Relaxed point defects in Ac2O2Te (I4/mmm)

Each is one defect in a periodic cell, named by the atoms that it adds and removes. Nearby atoms may have rearranged, and its site needn't be the most stable one. Unless it was free, the lattice is the bulk crystal's, which may come from another functional.

One O vacancy (Ac20O19Te10, charge +2), loosely relaxed in r2SCAN+rVV10:
49
Lattice="6.3605 2.1202 6.7665 6.3605 -6.3605 -6.7665 -2.1202 10.6008 -6.7665" pbc="T T T"
O 6.226 4.371 -10.157
O 4.234 2.109 -10.092
Ac 4.236 -0.06 -8.89
Ac 0.019 8.455 -8.887
Ac 4.238 4.073 -8.754
Te 2.145 2.11 -6.754
Te 2.146 6.369 -6.809
Te 6.331 6.365 -6.816
Te 6.354 -6.327 -6.747
Te 6.345 -2.176 -6.726
Te 6.365 2.112 -6.741
Ac 8.648 -4.239 -4.796
Ac 8.467 -0.011 -4.659
Ac 8.503 4.255 -4.653
Ac 4.284 0.002 -4.64
Ac 4.245 4.27 -4.624
Ac -0.038 8.485 -4.636
Ac 4.17 8.485 -4.618
O 8.361 -2.253 -3.398
O 4.367 -2.243 -3.398
O 10.572 -0.054 -3.398
O 2.18 -0.041 -3.383
O 4.266 2.133 -3.398
O 8.486 2.122 -3.412
O 2.116 4.248 -3.39
O 6.404 4.307 -3.388
O -0.02 6.352 -3.397
O 4.228 6.386 -3.352
O 8.608 6.493 -3.39
O 2.058 8.517 -3.365
O 6.352 8.486 -3.444
O 4.238 10.606 -3.355
O 6.376 0.008 -3.324
Ac 10.61 -2.16 -2.164
Ac 2.136 2.126 -2.151
Ac 6.376 2.188 -2.131
Ac 2.095 6.359 -2.108
Ac 6.372 6.402 -2.118
Ac 2.102 10.621 -2.114
Ac 6.366 -1.972 -2.009
Te 4.238 0.014 0
Te 8.484 0.008 -0.004
Te 4.245 4.248 -0.006
Te 4.252 8.499 0.001
Ac 10.435 -2.121 1.978
Ac 6.427 2.105 2.104
Ac 6.361 6.354 2.101
O 4.258 2.104 3.309
O 6.374 4.22 3.365

One O vacancy (Ac20O19Te10, charge +1, atomic moments summing to 0.3 μB), relaxed in r2SCAN+rVV10:
49
Lattice="6.3605 2.1202 6.7665 6.3605 -6.3605 -6.7665 -2.1202 10.6008 -6.7665" pbc="T T T"
O 6.302 4.296 -10.154
O 4.24 2.116 -10.128
Ac 4.239 -0.029 -8.888
Ac 0.009 8.476 -8.886
Ac 4.239 4.143 -8.826
Te 6.359 -6.341 -6.75
Te 2.13 2.119 -6.771
Te 6.36 2.123 -6.767
Te 2.146 6.369 -6.798
Te 6.346 6.372 -6.794
Te 6.358 -2.143 -6.743
Ac 8.575 -4.241 -4.715
Ac 8.478 -0.004 -4.655
Ac 8.488 4.247 -4.653
Ac 4.258 0.001 -4.648
Ac 4.241 4.255 -4.64
Ac -0.013 8.482 -4.648
Ac 4.212 8.484 -4.64
O 4.297 -2.172 -3.389
O 8.429 -2.175 -3.392
O 2.148 -0.016 -3.387
O 6.368 0.004 -3.361
O 10.59 -0.023 -3.391
O 4.253 2.127 -3.392
O 8.483 2.123 -3.398
O 2.12 4.244 -3.387
O 6.38 4.269 -3.387
O -0.009 6.357 -3.392
O 4.236 6.374 -3.373
O 8.534 6.418 -3.39
O 2.096 8.496 -3.38
O 6.361 8.484 -3.408
O 4.241 10.604 -3.374
Ac 10.606 -2.134 -2.138
Ac 6.366 -2.027 -2.066
Ac 2.127 2.123 -2.134
Ac 6.369 2.152 -2.123
Ac 2.11 6.359 -2.118
Ac 6.367 6.376 -2.119
Ac 2.115 10.607 -2.12
Te 4.246 0.004 -0.006
Te 8.483 -0.015 -0.008
Te 4.243 4.238 0
Te 4.244 8.488 -0.005
Ac 10.508 -2.119 2.055
Ac 6.39 2.114 2.111
Ac 6.363 6.358 2.11
O 4.246 2.114 3.351
O 6.367 4.231 3.374

One Te vacancy (Ac20O20Te9, charge +1, atomic moments summing to 0.2 μB), loosely relaxed in r2SCAN+rVV10:
49
Lattice="6.3605 2.1202 6.7665 6.3605 -6.3605 -6.7665 -2.1202 10.6008 -6.7665" pbc="T T T"
O 4.246 2.115 -10.169
O 6.364 4.229 -10.175
Ac 4.239 -0.004 -8.89
Ac 4.242 4.232 -8.902
Ac 0.009 8.472 -8.905
Te 6.362 -2.219 -6.78
Te 2.123 2.119 -6.771
Te 6.36 2.069 -6.775
Te 2.178 6.359 -6.779
Te 6.484 6.352 -6.774
Ac 4.235 0.003 -4.657
Ac 8.468 0.008 -4.66
Ac 4.251 4.249 -4.668
Ac 4.245 8.48 -4.659
Ac 8.498 -4.224 -4.636
Ac 8.47 4.22 -4.637
Ac 0.016 8.449 -4.647
O 6.37 -4.246 -3.397
O 4.235 -2.123 -3.388
O 8.481 -2.108 -3.389
O 2.114 0.003 -3.378
O 6.353 -0.006 -3.391
O 10.596 0.007 -3.405
O 4.24 2.128 -3.4
O 8.471 2.115 -3.383
O 2.136 4.245 -3.401
O 6.367 4.234 -3.384
O 0.013 6.352 -3.377
O 4.254 6.367 -3.393
O 8.492 6.357 -3.404
O 2.126 8.468 -3.394
O 6.37 8.483 -3.396
Ac 6.361 -2.12 -2.128
Ac 10.592 -2.091 -2.137
Ac 2.138 2.14 -2.147
Ac 6.355 2.111 -2.116
Ac 2.14 6.351 -2.121
Ac 6.371 6.358 -2.125
Ac 2.11 10.585 -2.146
Te 4.12 0.009 0
Te 8.423 -0.001 0.002
Te 4.243 4.291 -0.006
Te 4.246 8.579 -0.014
Ac 10.599 -2.113 2.122
Ac 6.365 2.129 2.118
Ac 6.367 6.364 2.105
O 6.357 0.005 3.379
O 4.244 2.13 3.392
O 6.362 4.246 3.385

One Ac vacancy (Ac19O20Te10, charge -3), relaxed in r2SCAN+rVV10:
49
Lattice="6.3605 2.1202 6.7665 6.3605 -6.3605 -6.7665 -2.1202 10.6008 -6.7665" pbc="T T T"
O 4.24 1.879 -10.336
O 6.604 4.246 -10.322
Ac 4.248 0.076 -8.879
Ac -0.019 8.47 -8.852
Te 6.38 -2.115 -6.799
Te 6.395 6.416 -6.773
Te 6.411 2.046 -6.725
Te 2.061 6.419 -6.721
Ac 4.266 4.232 -4.77
Ac 8.445 -4.269 -4.587
Ac 4.231 -0.033 -4.639
Ac 8.477 0.005 -4.613
Ac 8.516 4.265 -4.62
Ac -0.025 8.518 -4.596
Ac 4.243 8.478 -4.623
O 6.358 -4.004 -3.563
O 8.261 6.341 -3.549
O 2.106 0.006 -3.362
O 6.344 -0.03 -3.374
O 10.616 0.028 -3.372
O 4.228 2.109 -3.426
O 2.159 4.226 -3.425
O 6.315 4.186 -3.394
O 4.266 6.326 -3.431
O 4.219 10.609 -3.368
O 4.186 -2.096 -3.34
O 8.515 -2.076 -3.332
O 8.444 2.083 -3.333
O 0.047 6.331 -3.338
O 2.164 8.446 -3.333
O 6.323 8.504 -3.332
Ac 6.354 -2.197 -2.108
Ac 10.6 -2.092 -2.083
Ac 2.139 2.136 -2.136
Ac 6.344 2.109 -2.128
Ac 2.162 6.343 -2.127
Ac 6.416 6.328 -2.142
Ac 2.048 10.604 -2.102
Te 0.028 0.009 -0.027
Te 4.265 0.03 -0.031
Te 8.477 0.007 0.041
Te 4.225 4.228 0.018
Te 8.407 4.177 0.047
Te 4.241 8.436 -0.023
Ac 6.367 6.391 2.127
Ac 10.626 -2.176 2.171
Ac 6.339 2.128 2.152
O 4.272 2.174 3.441
O 6.369 4.268 3.399

One interstitial O atom (Ac20O21Te10, charge -2), relaxed in r2SCAN+rVV10:
51
Lattice="6.3605 2.1202 6.7665 6.3605 -6.3605 -6.7665 -2.1202 10.6008 -6.7665" pbc="T T T"
O 6.299 4.233 -10.223
O 4.305 2.086 -10.091
Ac 4.249 -0.039 -8.881
Ac 4.273 4.229 -8.882
Ac -0.015 8.454 -8.89
Te 6.356 -2.141 -6.77
Te 6.192 1.939 -6.756
O 8.497 4.135 -6.774
Te 2.136 6.34 -6.771
Te 6.244 6.501 -6.772
Ac 8.473 -4.243 -4.667
Ac 4.235 -0.028 -4.655
Ac 8.476 -0.007 -4.653
Ac 4.256 4.22 -4.65
Ac -0.026 8.448 -4.661
Ac 4.244 8.454 -4.665
Ac 8.483 4.22 -4.617
O 6.367 -4.235 -3.384
O 4.226 -2.152 -3.383
O 8.469 -2.113 -3.387
O 2.126 -0.015 -3.379
O 6.346 -0.028 -3.388
O 10.611 -0.048 -3.394
O 4.235 2.088 -3.394
O 2.141 4.228 -3.384
O 0.002 6.315 -3.389
O 4.242 6.341 -3.391
O 2.107 8.393 -3.447
O 6.363 8.459 -3.387
O 8.467 2.025 -3.331
O 6.289 4.205 -3.33
O 8.503 6.416 -3.327
Ac 2.12 10.588 -2.163
Ac 10.604 -2.151 -2.129
Ac 6.358 -2.138 -2.118
Ac 2.127 2.1 -2.118
Ac 6.35 2.086 -2.117
Ac 6.363 6.343 -2.112
Ac 2.122 6.356 -2.129
Te 4.284 -0.036 -0.003
Te 8.502 0.014 -0.002
Te 0.151 0.122 -0.017
Te 4.217 4.181 -0.005
Te 8.433 4.233 -0.007
Te 4.403 8.272 -0.001
Ac 10.606 -2.152 2.123
Ac 6.375 2.113 2.107
Ac 6.371 6.336 2.113
O 6.433 -0.01 3.319
O 4.254 2.181 3.313
O 6.378 4.224 3.382

One interstitial O atom (Ac20O21Te10, charge -1, atomic moments summing to 0.6 μB), loosely relaxed in r2SCAN+rVV10:
51
Lattice="6.3605 2.1202 6.7665 6.3605 -6.3605 -6.7665 -2.1202 10.6008 -6.7665" pbc="T T T"
O 6.294 4.243 -10.2
O 4.244 2.098 -10.144
Ac 4.223 -0.015 -8.895
Ac 4.235 4.229 -8.903
Ac -0.014 8.474 -8.899
Te 6.342 -2.102 -6.765
Te 6.242 2.015 -6.758
O 9.13 3.557 -6.786
Te 2.118 6.352 -6.768
Te 6.366 6.36 -6.772
Ac 4.221 -0.013 -4.654
Ac 4.225 4.226 -4.653
Ac 8.458 4.234 -4.664
Ac 4.229 8.471 -4.653
Ac 8.461 -4.228 -4.649
Ac 8.458 -0.009 -4.646
Ac -0.018 8.476 -4.638
O 6.348 -4.225 -3.378
O 4.227 -2.131 -3.38
O 8.458 -2.105 -3.374
O 2.11 -0.008 -3.38
O 6.338 -0.018 -3.388
O 10.594 -0.025 -3.395
O 4.22 2.101 -3.393
O 8.455 2.078 -3.381
O 2.123 4.235 -3.37
O 6.29 4.213 -3.367
O -0.01 6.342 -3.384
O 4.224 6.353 -3.395
O 8.483 6.407 -3.373
O 2.11 8.45 -3.402
O 6.351 8.477 -3.397
Ac 6.364 6.339 -2.156
Ac 6.348 -2.125 -2.113
Ac 10.593 -2.128 -2.121
Ac 2.116 2.106 -2.108
Ac 6.34 2.102 -2.132
Ac 2.105 6.36 -2.13
Ac 2.089 10.612 -2.133
Te 4.247 -0.01 -0.004
Te 8.473 -0.012 -0.004
Te 0.083 0.096 -0.005
Te 4.222 4.22 -0.006
Te 8.407 4.24 -0.003
Te 4.406 8.302 0.002
Ac 10.597 -2.123 2.116
Ac 6.352 2.116 2.125
Ac 6.371 6.337 2.138
O 4.236 2.178 3.342
O 6.373 -0.008 3.364
O 6.363 4.233 3.393

One interstitial Te atom (Ac20O20Te11, charge -2), relaxed in r2SCAN+rVV10:
51
Lattice="6.3605 2.1202 6.7665 6.3605 -6.3605 -6.7665 -2.1202 10.6008 -6.7665" pbc="T T T"
O 4.213 2.145 -10.174
O 6.387 4.335 -10.142
Ac 4.199 0.023 -8.9
Ac 4.218 4.308 -8.938
Te 6.328 -2.046 -6.77
Te 5.504 2.254 -6.826
Te 6.509 6.342 -6.76
Te 8.687 1.881 -6.678
Te 2.526 6.336 -6.733
Ac 8.489 -4.202 -4.655
Ac 4.228 0.061 -4.658
Ac 4.277 8.505 -4.679
Ac 4.219 4.254 -4.636
Ac 8.441 4.256 -4.569
Ac 0.036 8.559 -4.605
Ac 8.412 -0.106 -4.426
O 4.29 -2.097 -3.46
O 2.098 0.099 -3.457
O 6.412 8.533 -3.485
O 6.359 -4.181 -3.443
O 2.064 4.163 -3.444
O 6.323 4.244 -3.354
O -0.045 6.371 -3.412
O 4.271 6.411 -3.395
O 8.476 6.44 -3.425
O 2.171 8.516 -3.418
O 6.271 0.002 -3.278
O 10.594 -0.038 -3.318
O 4.194 2.135 -3.339
O 8.407 2.118 -3.264
O 8.47 -2.221 -3.231
Ac 2.178 -2.035 -2.252
Ac 2.09 6.291 -2.259
Ac 6.386 6.419 -2.164
Ac 2.178 10.636 -2.161
Ac 6.315 -2.156 -2.067
Ac 10.628 -2.151 -2.054
Ac 2.081 2.133 -2.11
Ac 6.289 2.154 -2.058
Te 5.369 8.757 -0.092
Te 0.042 0.017 0
Te 4.23 0.017 -0.005
Te 8.465 0.023 -0.013
Te 4.104 4.297 -0.003
Te 8.153 4.274 -0.022
Ac 10.625 -2.082 2.04
Ac 6.333 2.181 2.063
Ac 6.294 6.347 2.104
O 6.378 0.06 3.297
O 4.254 2.167 3.352
O 6.326 4.235 3.404

One interstitial Te atom (Ac20O20Te11, charge -1, atomic moments summing to 0.6 μB), relaxed in r2SCAN+rVV10:
51
Lattice="6.3605 2.1202 6.7665 6.3605 -6.3605 -6.7665 -2.1202 10.6008 -6.7665" pbc="T T T"
O 6.352 4.339 -10.168
O 4.227 2.153 -10.144
Ac 4.199 0.006 -8.901
Ac 4.232 4.316 -8.896
Te 6.339 -2.066 -6.78
Te 5.638 2.147 -6.792
Te 6.479 6.333 -6.76
Te -2.097 10.582 -6.77
Te 8.734 2.076 -6.747
Te 2.434 6.361 -6.734
Ac 8.455 -4.181 -4.684
Ac 4.267 8.507 -4.68
Ac 4.218 0.032 -4.645
Ac 4.22 4.238 -4.647
Ac 0.02 8.553 -4.605
Ac 8.406 -0.073 -4.483
Ac 8.447 4.309 -4.53
O 6.391 8.524 -3.458
O 6.354 -4.187 -3.423
O 4.266 -2.105 -3.423
O 10.579 -0.034 -3.352
O 2.098 0.066 -3.427
O 2.096 4.17 -3.419
O 6.314 4.238 -3.359
O -0.037 6.362 -3.404
O 4.252 6.396 -3.41
O 8.488 6.456 -3.382
O 2.15 8.525 -3.429
O 8.457 -2.177 -3.277
O 6.291 -0.004 -3.297
O 4.203 2.124 -3.345
O 8.415 2.123 -3.306
Ac 2.091 6.306 -2.259
Ac 2.159 -2.057 -2.209
Ac 6.372 6.393 -2.167
Ac 2.142 10.705 -2.235
Ac 6.323 -2.144 -2.066
Ac 10.607 -2.137 -2.073
Ac 2.1 2.118 -2.095
Ac 6.3 2.141 -2.07
Te 4.222 0.023 0.007
Te 8.467 0.017 -0.013
Te 4.129 4.328 -0.007
Te 8.258 4.276 -0.033
Te 5.302 8.593 -0.032
Ac 10.615 -2.078 2.066
Ac 6.355 2.184 2.058
Ac 6.332 6.314 2.134
O 6.381 0.062 3.311
O 4.239 2.206 3.299
O 6.341 4.223 3.423

One interstitial Ac atom (Ac21O20Te10, charge +3), relaxed in r2SCAN+rVV10:
51
Lattice="6.3605 2.1202 6.7665 6.3605 -6.3605 -6.7665 -2.1202 10.6008 -6.7665" pbc="T T T"
O 4.225 2.17 -10.2
O 6.368 4.298 -10.201
Ac 4.25 4.342 -8.902
Ac -0.055 8.405 -8.758
Te 6.298 2.149 -7.588
Te 2.084 6.363 -6.776
Te 6.36 -2.033 -6.72
Te 2.168 2.095 -6.744
Te 6.356 6.337 -6.73
Ac 8.491 -4.255 -4.652
Ac 4.042 4.46 -4.689
Ac 8.69 4.47 -4.72
Ac 4.255 8.525 -4.651
Ac 8.705 -0.281 -4.645
Ac 3.991 -0.238 -4.622
Ac 6.366 2.075 -4.618
Ac 0.042 8.491 -4.623
O 4.286 2.102 -3.471
O 8.425 2.085 -3.473
O 6.367 4.163 -3.455
O 6.351 -4.186 -3.407
O 10.639 -0.09 -3.353
O 6.359 0.014 -3.439
O 2.123 4.25 -3.366
O -0.013 6.318 -3.447
O 4.23 6.377 -3.378
O 8.483 6.402 -3.388
O 2.162 8.488 -3.427
O 4.179 -2.155 -3.306
O 8.527 -2.164 -3.298
O 2.099 -0.044 -3.274
O 6.349 8.465 -3.343
O 4.262 10.599 -3.346
Ac 10.578 2.098 -2.212
Ac 6.358 -2.125 -2.103
Ac 2.154 2.129 -2.092
Ac 6.357 6.35 -2.136
Ac 2.101 6.385 -2.119
Ac 2.133 10.616 -2.135
Ac 10.661 -2.168 -2.001
Ac 6.396 2.121 -1.55
Te 0.049 0.044 0.009
Te 4.275 0.018 0.006
Te 8.468 -0.024 -0.013
Te 4.289 4.21 -0.014
Te 4.151 8.439 0.055
Ac 10.576 -2.097 2.13
Ac 6.376 6.334 2.119
Ac 6.34 2.13 2.249
O 4.255 2.146 3.423
O 6.398 4.24 3.457

One interstitial Ac atom (Ac21O20Te10, charge +2, atomic moments summing to 0.5 μB), loosely relaxed in r2SCAN+rVV10:
51
Lattice="6.3605 2.1202 6.7665 6.3605 -6.3605 -6.7665 -2.1202 10.6008 -6.7665" pbc="T T T"
O 4.222 2.175 -10.203
O 6.365 4.299 -10.202
Ac 4.253 4.334 -8.9
Ac -0.053 8.406 -8.761
Te 6.31 2.146 -7.579
Te 2.086 6.359 -6.773
Te 6.357 -2.041 -6.721
Te 2.196 2.124 -6.743
Te 6.353 6.34 -6.734
Ac 8.497 -4.25 -4.651
Ac 8.704 -0.27 -4.656
Ac 4.04 4.455 -4.698
Ac 8.685 4.468 -4.731
Ac 4.257 8.525 -4.65
Ac 3.99 -0.233 -4.629
Ac 6.364 2.077 -4.579
Ac 0.041 8.49 -4.618
O 6.357 -0.015 -3.457
O 4.256 2.106 -3.484
O 8.46 2.091 -3.506
O 6.366 4.209 -3.506
O 6.354 -4.184 -3.401
O 2.12 4.258 -3.364
O -0.017 6.315 -3.447
O 4.225 6.378 -3.379
O 8.49 6.4 -3.389
O 2.163 8.485 -3.429
O 4.181 -2.159 -3.306
O 8.527 -2.157 -3.302
O 10.636 -0.082 -3.349
O 2.114 -0.049 -3.262
O 6.355 8.455 -3.34
O 4.262 10.577 -3.337
Ac 10.567 2.107 -2.206
Ac 6.36 -2.112 -2.108
Ac 2.163 2.128 -2.094
Ac 6.356 6.331 -2.143
Ac 2.099 6.385 -2.116
Ac 2.134 10.616 -2.142
Ac 10.665 -2.166 -2.01
Ac 6.384 2.105 -1.469
Te 8.494 -0.054 0.004
Te 0.038 0.048 0.007
Te 4.236 -0.019 0.026
Te 4.265 4.232 -0.005
Te 4.166 8.45 0.045
Ac 10.58 -2.096 2.134
Ac 6.374 6.329 2.121
Ac 6.345 2.127 2.222
O 4.235 2.145 3.428
O 6.403 4.259 3.463

O in place of one Ac atom (Ac19O21Te10, charge +1), loosely relaxed in r2SCAN+rVV10:
50
Lattice="6.3605 2.1202 6.7665 6.3605 -6.3605 -6.7665 -2.1202 10.6008 -6.7665" pbc="T T T"
Ac 2.24 6.349 -11.223
O 4.274 1.866 -10.235
O 6.297 4.256 -9.897
O 4.359 6.205 -9.782
Ac 4.231 0.064 -8.787
Ac 0.032 8.43 -8.75
Te 4.894 4.761 -8.467
Te 6.39 -2.036 -6.946
Te 6.443 2.173 -6.711
Te 2.33 6.297 -6.714
Te 10.476 6.408 -6.67
O 6.471 -2.733 -5.088
Ac 8.501 -4.205 -4.573
Ac 4.253 -0.08 -4.562
Ac 4.256 4.132 -4.601
Ac 0.054 4.227 -4.568
Ac 8.523 -0.025 -4.53
Ac 8.558 4.175 -4.531
Ac -0.022 8.439 -4.476
Ac 4.273 8.487 -4.508
O 8.194 6.318 -3.66
O 4.329 6.31 -3.38
O 2.15 -0.073 -3.306
O 6.38 -0.027 -3.313
O 10.654 -0.002 -3.292
O 4.255 2.03 -3.333
O 6.343 4.132 -3.309
O 2.185 4.189 -3.3
O 2.16 8.491 -3.271
O 6.382 8.491 -3.267
O 4.257 10.577 -3.255
O 4.268 -2.126 -3.179
O 8.547 -2.146 -3.21
O 8.479 2.034 -3.246
O 0.094 6.298 -3.213
Ac 10.668 -2.123 -2.07
Ac 2.173 2.048 -2.075
Ac 2.26 6.342 -2.059
Ac 6.471 6.291 -2.084
Ac 6.392 -2.073 -2.025
Ac 6.367 2.091 -2.024
Ac 2.202 10.565 -1.989
Te 8.553 -0.284 0.134
Te 8.44 4.077 0.117
Te 4.212 4.195 0.123
Te 4.367 8.434 0.072
Te 4.203 -0.028 0.153
Ac 6.379 2.08 2.213
O 6.396 4.213 3.444
O 4.24 2.07 3.511

O in place of one Ac atom (Ac19O21Te10, charge -3), loosely relaxed in r2SCAN+rVV10:
50
Lattice="6.3605 2.1202 6.7665 6.3605 -6.3605 -6.7665 -2.1202 10.6008 -6.7665" pbc="T T T"
O 4.267 1.907 -10.269
O 6.654 4.276 -10.18
Ac 4.28 0.093 -8.811
Ac 0.04 8.472 -8.789
Te 5.849 6.268 -6.824
O 7.902 6.307 -6.839
Te 6.415 -2.086 -6.709
Te 2.099 2.056 -6.624
Te 6.474 2.073 -6.618
Te 2.207 6.402 -6.64
Ac 4.257 -0.016 -4.597
Ac 4.267 4.196 -4.597
Ac 8.566 4.295 -4.604
Ac 8.48 -4.274 -4.5
Ac 8.549 -0.002 -4.524
Ac 0.036 4.256 -4.501
Ac 4.242 8.499 -4.487
Ac 0.036 8.554 -4.468
O 6.348 -3.993 -3.559
O 8.248 6.346 -3.553
O 4.202 -2.096 -3.34
O 2.156 0.008 -3.293
O 6.386 -0.002 -3.345
O 10.66 0.012 -3.255
O 4.27 2.086 -3.306
O 8.5 2.09 -3.275
O 2.173 4.216 -3.281
O 6.369 4.186 -3.314
O 4.286 6.325 -3.289
O 6.368 8.495 -3.276
O 8.556 -2.09 -3.226
O 0.085 6.343 -3.243
O 2.198 8.465 -3.185
O 4.261 10.636 -3.244
Ac 6.341 -2.149 -2.111
Ac 6.41 2.106 -2.054
Ac 6.459 6.328 -2.067
Ac 2.177 2.108 -2.008
Ac 2.188 6.357 -1.994
Ac 10.636 -2.153 -1.941
Ac 2.091 10.694 -1.925
Te 0.289 0.006 0.075
Te 4.381 0.018 0.068
Te 8.532 -0.044 0.116
Te 4.282 4.227 0.118
Te 4.334 8.434 0.081
Ac 10.653 -2.201 2.157
Ac 6.377 2.129 2.246
O 4.312 2.183 3.53
O 6.4 4.248 3.523

O in place of one Ac atom (Ac19O21Te10, charge -5), loosely relaxed in r2SCAN+rVV10:
50
Lattice="6.3605 2.1202 6.7665 6.3605 -6.3605 -6.7665 -2.1202 10.6008 -6.7665" pbc="T T T"
O 6.575 4.285 -10.291
O 4.398 1.865 -10.154
Ac 4.319 0.028 -8.778
Ac -0.013 8.528 -8.773
Te 6.42 -2.144 -6.731
Te 6.244 6.735 -6.676
Te 6.267 1.844 -6.619
O 8.219 4.285 -6.575
Te 2.063 6.474 -6.626
Ac 4.34 4.278 -4.693
Ac 4.246 0.012 -4.566
Ac 0.056 4.29 -4.581
Ac 4.268 8.541 -4.554
Ac 4.254 -4.223 -4.532
Ac 8.456 -4.236 -4.522
Ac 8.492 0.04 -4.539
Ac 0.025 8.54 -4.514
Ac 8.605 4.334 -4.426
O 6.361 -3.939 -3.502
O 4.26 2.145 -3.35
O 2.218 4.256 -3.366
O 4.293 6.375 -3.367
O 8.259 6.499 -3.412
O 4.181 -2.051 -3.261
O 8.529 -2.022 -3.251
O 6.354 0.018 -3.303
O 10.66 0.017 -3.33
O 2.132 0.071 -3.277
O 6.306 4.233 -3.258
O 0.113 6.303 -3.27
O 2.191 8.435 -3.27
O 8.475 2.049 -3.199
O 6.323 8.576 -3.241
Ac 2.175 2.187 -2.057
Ac 2.203 6.365 -2.058
Ac 6.362 -2.131 -2.041
Ac 10.628 -2.06 -2.017
Ac 6.367 2.144 -2.043
Ac 6.412 6.402 -2.042
Ac 2.089 10.65 -1.983
Te 0.171 0.144 0.03
Te 4.339 0.064 0.029
Te 8.532 0.135 0.106
Te 4.225 4.234 0.09
Te 8.402 4.24 0.137
Te 4.354 8.347 0.063
Ac 6.371 2.178 2.227
O 6.43 0.08 3.438
O 4.3 2.268 3.474
O 6.417 4.308 3.471

O in place of one Ac atom (Ac19O21Te10, charge +2, atomic moments summing to 0.7 μB), loosely relaxed in r2SCAN+rVV10:
50
Lattice="6.3605 2.1202 6.7665 6.3605 -6.3605 -6.7665 -2.1202 10.6008 -6.7665" pbc="T T T"
O 4.328 1.983 -10.134
O 6.232 4.23 -9.888
O 4.365 6.123 -9.753
Ac 4.255 0.043 -8.774
Te 4.604 4.445 -8.797
Ac 0.033 8.444 -8.752
Te 6.403 -2.063 -6.903
Te 6.447 2.255 -6.713
Te 2.366 6.294 -6.708
Te 10.453 6.406 -6.671
O 6.461 -2.724 -5.041
Ac 8.522 -4.192 -4.589
Ac 4.259 -0.055 -4.56
Ac 4.258 4.148 -4.598
Ac 0.06 4.214 -4.568
Ac 4.325 -4.226 -4.478
Ac 8.536 -0.023 -4.521
Ac 8.578 4.196 -4.494
Ac 0.022 8.387 -4.531
Ac 4.262 8.494 -4.515
O 8.309 6.35 -3.537
O 4.319 6.325 -3.373
O 2.152 -0.062 -3.307
O 6.391 -0.012 -3.312
O 10.665 -0.004 -3.281
O 4.26 2.049 -3.326
O 2.183 4.195 -3.288
O 6.369 4.17 -3.319
O 2.148 8.488 -3.269
O 6.384 8.488 -3.284
O 8.548 -2.166 -3.198
O 4.259 -2.126 -3.197
O 8.514 2.059 -3.249
O 0.092 6.303 -3.225
O 4.255 10.578 -3.247
Ac 6.375 -2.059 -2.056
Ac 10.682 -2.119 -2.072
Ac 2.179 2.057 -2.059
Ac 6.454 6.31 -2.06
Ac 6.375 2.109 -2.03
Ac 2.26 6.332 -2.04
Ac 2.216 10.546 -1.994
Te 8.536 -0.285 0.116
Te 4.197 -0.033 0.143
Te 8.478 4.112 0.114
Te 4.226 4.216 0.121
Te 4.357 8.458 0.096
Ac 6.382 2.075 2.208
O 6.402 4.204 3.445
O 4.22 2.048 3.525

O in place of one Ac atom (Ac19O21Te10, charge -4, atomic moments summing to 0.6 μB), relaxed in r2SCAN+rVV10:
50
Lattice="6.3605 2.1202 6.7665 6.3605 -6.3605 -6.7665 -2.1202 10.6008 -6.7665" pbc="T T T"
O 4.358 1.882 -10.196
O 6.608 4.28 -10.244
Ac 4.313 0.06 -8.798
Ac 0.012 8.516 -8.758
Te 6.438 -2.157 -6.72
Te 6.329 6.747 -6.673
Te 6.345 1.853 -6.646
O 7.563 4.76 -6.576
Te 2.097 6.444 -6.644
Ac 4.357 4.264 -4.709
Ac 4.26 0.004 -4.574
Ac 0.069 4.292 -4.591
Ac 4.303 -4.251 -4.503
Ac 8.478 -4.247 -4.503
Ac 8.51 0.03 -4.55
Ac 8.582 4.289 -4.5
Ac 0.023 8.547 -4.505
Ac 4.269 8.533 -4.509
O 6.397 -3.968 -3.471
O 8.282 6.411 -3.451
O 4.279 2.146 -3.361
O 2.233 4.247 -3.379
O 4.316 6.353 -3.354
O 4.209 -2.061 -3.263
O 8.55 -2.032 -3.264
O 2.146 0.048 -3.277
O 6.371 0.003 -3.307
O 10.676 0.035 -3.334
O 6.341 4.218 -3.287
O 0.113 6.316 -3.278
O 8.486 2.057 -3.227
O 2.192 8.443 -3.247
O 6.357 8.552 -3.227
Ac 6.39 2.132 -2.051
Ac 2.191 2.17 -2.066
Ac 2.202 6.353 -2.055
Ac 6.451 6.371 -2.051
Ac 6.378 -2.134 -2.048
Ac 10.651 -2.051 -2.025
Ac 2.063 10.641 -1.958
Te 0.12 0.092 0.054
Te 4.322 0.068 0.059
Te 8.522 0.078 0.12
Te 4.264 4.248 0.102
Te 8.433 4.225 0.108
Te 4.281 8.443 0.058
Ac 6.38 2.156 2.238
O 6.419 0.059 3.476
O 4.311 2.226 3.513
O 6.429 4.304 3.464

Te in place of one Ac atom (Ac19O20Te11, charge +1), loosely relaxed in r2SCAN+rVV10:
50
Lattice="6.3605 2.1202 6.7665 6.3605 -6.3605 -6.7665 -2.1202 10.6008 -6.7665" pbc="T T T"
O 4.244 2.378 -10.11
O 6.107 4.238 -10.117
O 4.252 6.096 -10.116
Te 4.247 4.236 -9.326
Ac 0.028 8.465 -8.884
Ac 4.232 0.037 -8.834
Te 6.348 -2.143 -6.754
Te 6.413 2.089 -6.733
Te 2.086 6.406 -6.738
Te 6.435 6.389 -6.716
Ac 8.513 -4.215 -4.72
Ac 8.448 4.21 -4.717
Ac 4.233 4.262 -4.742
Ac 0.031 8.437 -4.715
Ac 4.273 0.016 -4.632
Ac 8.473 0.007 -4.619
Ac 4.247 8.473 -4.625
O 4.303 -2.165 -3.393
O 8.435 -2.18 -3.397
O 2.151 -0.018 -3.376
O 4.262 2.154 -3.406
O 8.522 2.177 -3.387
O 2.109 4.261 -3.408
O 6.407 4.294 -3.42
O -0.061 6.41 -3.386
O 4.254 6.37 -3.358
O 6.423 8.439 -3.389
O 2.074 8.517 -3.395
O 6.38 -0.011 -3.314
O 10.581 0.013 -3.326
O 8.747 6.361 -3.345
O 4.235 10.582 -3.338
Ac 2.137 2.136 -2.157
Ac 6.368 -2.157 -2.074
Ac 10.59 -2.142 -2.12
Ac 6.366 2.162 -2.118
Ac 6.392 6.349 -2.097
Ac 2.116 6.36 -2.126
Ac 2.091 10.592 -2.096
Te 4.243 0.004 0.013
Te 8.477 -0.012 0
Te 8.432 4.207 0.03
Te 4.229 4.255 0.01
Te 4.24 8.49 0.009
Te 4.247 12.701 -0.011
Ac 10.58 -2.088 2.054
Ac 6.381 2.102 2.126
Ac 6.338 6.356 2.131
O 4.193 2.064 3.362
O 6.342 4.224 3.388
